Relaxed structures: Pnma YScO3(001) on Fm-3m NaCl(110)

1 cell of YScO3(001) on 2 of NaCl(110), with [100] along [001]; the film is strained by −0.5% and −2.9% in the plane and +1.4% along its normal. The learned potential PET-MAD placed the film on the substrate, for up to three pairs of terminations. DFT then relaxed up to 6 Å on each side of the interface, with the rest of the substrate held and the rest of the film rigid, and the same atoms of each slab alone.

The interface (20 Cl, 20 Na, 42 O, 14 Sc and 14 Y atoms), relaxed in r2SCAN+rVV10:
110
Lattice="0 5.5514 0 -7.8509 0 0 0 0 51.2" pbc="T T F"
Cl -5.883 0 6.776
Cl -1.958 0 6.776
Na -5.893 2.779 6.976
Na -1.967 2.779 6.976
Na -7.845 0.002 8.694
Na -3.919 0.002 8.694
Cl -3.927 2.776 8.789
Cl -0.001 2.776 8.789
Cl -5.887 0 10.715
Cl -1.962 0 10.715
Na -5.892 2.776 10.763
Na -1.966 2.776 10.763
Na -3.926 0 12.697
Na 0 0 12.697
Cl -3.926 2.776 12.697
Cl 0 2.776 12.697
Cl -5.888 0 14.66
Cl -1.963 0 14.66
Na -5.888 2.776 14.66
Na -1.963 2.776 14.66
Na -3.926 0 16.623
Na 0 0 16.623
Cl -3.926 2.776 16.623
Cl 0 2.776 16.623
Cl -5.888 0 18.585
Cl -1.963 0 18.585
Na -5.888 2.776 18.585
Na -1.963 2.776 18.585
Na -3.926 0.026 20.537
Cl -7.85 2.759 20.569
Cl -3.925 2.8 20.559
Na -7.85 5.532 20.552
Cl -5.864 0.009 22.49
Cl -1.987 0.009 22.487
Na -5.846 2.786 22.547
Na -2.001 2.787 22.545
Na -0.005 0.298 24.345
Cl -7.848 3.041 24.401
Na -3.922 5.231 24.513
Cl -3.921 2.384 24.594
O -5.554 4.768 26.285
O -2.274 4.773 26.279
O -7.839 0.712 26.627
Y -7.838 4.029 26.977
Sc -5.894 0.947 27.242
Sc -1.933 0.948 27.243
Y -3.91 3.648 27.18
O -3.914 1.416 27.733
O -6.403 2.794 28.185
O -1.429 2.798 28.181
O -6.267 0.125 28.992
O -1.561 0.126 28.993
O -3.914 4.173 29.27
Y -7.839 1.448 29.825
Sc -5.893 3.876 29.919
Sc -1.935 3.876 29.922
Y -3.913 0.784 30.007
O -7.839 3.586 30.608
O -5.342 2.201 30.985
O -2.483 2.2 30.985
O -5.353 4.961 31.604
O -2.481 4.961 31.604
O -7.838 0.803 31.951
Y -3.916 3.566 32.566
Sc -5.873 1.11 32.661
Sc -1.948 1.111 32.661
Y -7.833 4.207 32.754
O -3.913 1.414 33.369
O -6.399 2.809 33.72
O -1.418 2.812 33.72
O -6.398 0.035 34.35
O -1.419 0.036 34.35
O -3.912 4.189 34.7
Y -7.832 1.432 35.315
Sc -5.875 3.888 35.408
Sc -1.949 3.886 35.408
Y -3.916 0.79 35.501
O -7.839 3.58 36.117
O -5.355 2.185 36.465
O -2.482 2.186 36.466
O -5.353 4.961 37.099
O -2.481 4.961 37.099
O -7.838 0.803 37.445
Y -3.916 3.566 38.061
Sc -5.873 1.11 38.156
Sc -1.948 1.111 38.155
Y -7.833 4.207 38.249
O -3.913 1.414 38.864
O -6.399 2.809 39.214
O -1.418 2.812 39.214
O -6.439 0.039 39.822
O -1.381 0.041 39.821
O -3.911 4.202 40.176
Y -7.833 1.444 40.803
Sc -5.852 3.925 40.889
Sc -1.968 3.928 40.888
Y -3.913 0.799 41.035
O -7.837 3.579 41.57
O -5.424 2.184 41.904
O -2.416 2.197 41.912
O -5.333 5.076 42.51
O -2.486 5.083 42.507
O -7.836 0.77 43.403
Y -3.906 3.681 43.636
Sc -5.811 1.3 43.659
Sc -2.007 1.302 43.656
Y -7.833 4.067 43.667
O -3.909 1.334 44.243
O -6.027 3.173 44.442
O -1.788 3.175 44.44

The strained slab of Pnma YScO3(001) alone (42 O, 14 Sc and 14 Y atoms), relaxed in r2SCAN+rVV10:
70
Lattice="0 5.5514 0 -7.8509 0 0 0 0 32" pbc="T T F"
O -5.712 4.621 6.97
O -2.114 4.622 6.971
O -7.84 0.888 7.181
Y -3.913 3.712 7.735
Sc -5.935 0.938 7.762
Sc -1.894 0.939 7.762
Y -7.838 4.119 7.754
O -3.914 1.457 8.027
O -6.414 2.707 8.889
O -1.414 2.711 8.889
O -6.338 0.046 9.505
O -1.502 0.054 9.512
O -3.915 4.206 9.831
Y -7.84 1.44 10.379
Sc -5.898 3.86 10.518
Sc -1.931 3.861 10.52
Y -3.91 0.786 10.605
O -7.84 3.584 11.227
O -5.313 2.193 11.579
O -2.512 2.193 11.58
O -5.354 4.972 12.197
O -2.482 4.972 12.197
O -7.839 0.814 12.543
Y -3.917 3.577 13.159
Sc -5.874 1.121 13.254
Sc -1.949 1.122 13.253
Y -7.834 4.218 13.347
O -3.913 1.425 13.962
O -6.399 2.82 14.312
O -1.418 2.823 14.312
O -6.398 0.046 14.942
O -1.419 0.048 14.942
O -3.913 4.2 15.292
Y -7.832 1.443 15.908
Sc -5.876 3.899 16
Sc -1.95 3.897 16.001
Y -3.916 0.801 16.093
O -7.84 3.591 16.71
O -5.355 2.196 17.057
O -2.482 2.197 17.059
O -5.354 4.972 17.692
O -2.482 4.972 17.691
O -7.839 0.814 18.038
Sc -5.874 1.121 18.749
Sc -1.949 1.122 18.748
Y -3.917 3.577 18.654
Y -7.834 4.218 18.841
O -3.913 1.425 19.456
O -6.399 2.82 19.807
O -1.418 2.823 19.807
O -6.439 0.05 20.414
O -1.381 0.052 20.414
O -3.912 4.214 20.768
Y -7.834 1.455 21.396
Sc -5.853 3.936 21.482
Sc -1.969 3.939 21.48
Y -3.914 0.81 21.628
O -7.838 3.59 22.162
O -5.425 2.195 22.497
O -2.417 2.208 22.505
O -5.334 5.087 23.102
O -2.487 5.094 23.099
O -7.836 0.781 23.995
Sc -2.008 1.313 24.248
Y -3.906 3.693 24.229
Sc -5.811 1.311 24.252
Y -7.833 4.079 24.259
O -3.91 1.345 24.835
O -6.028 3.184 25.035
O -1.788 3.187 25.032
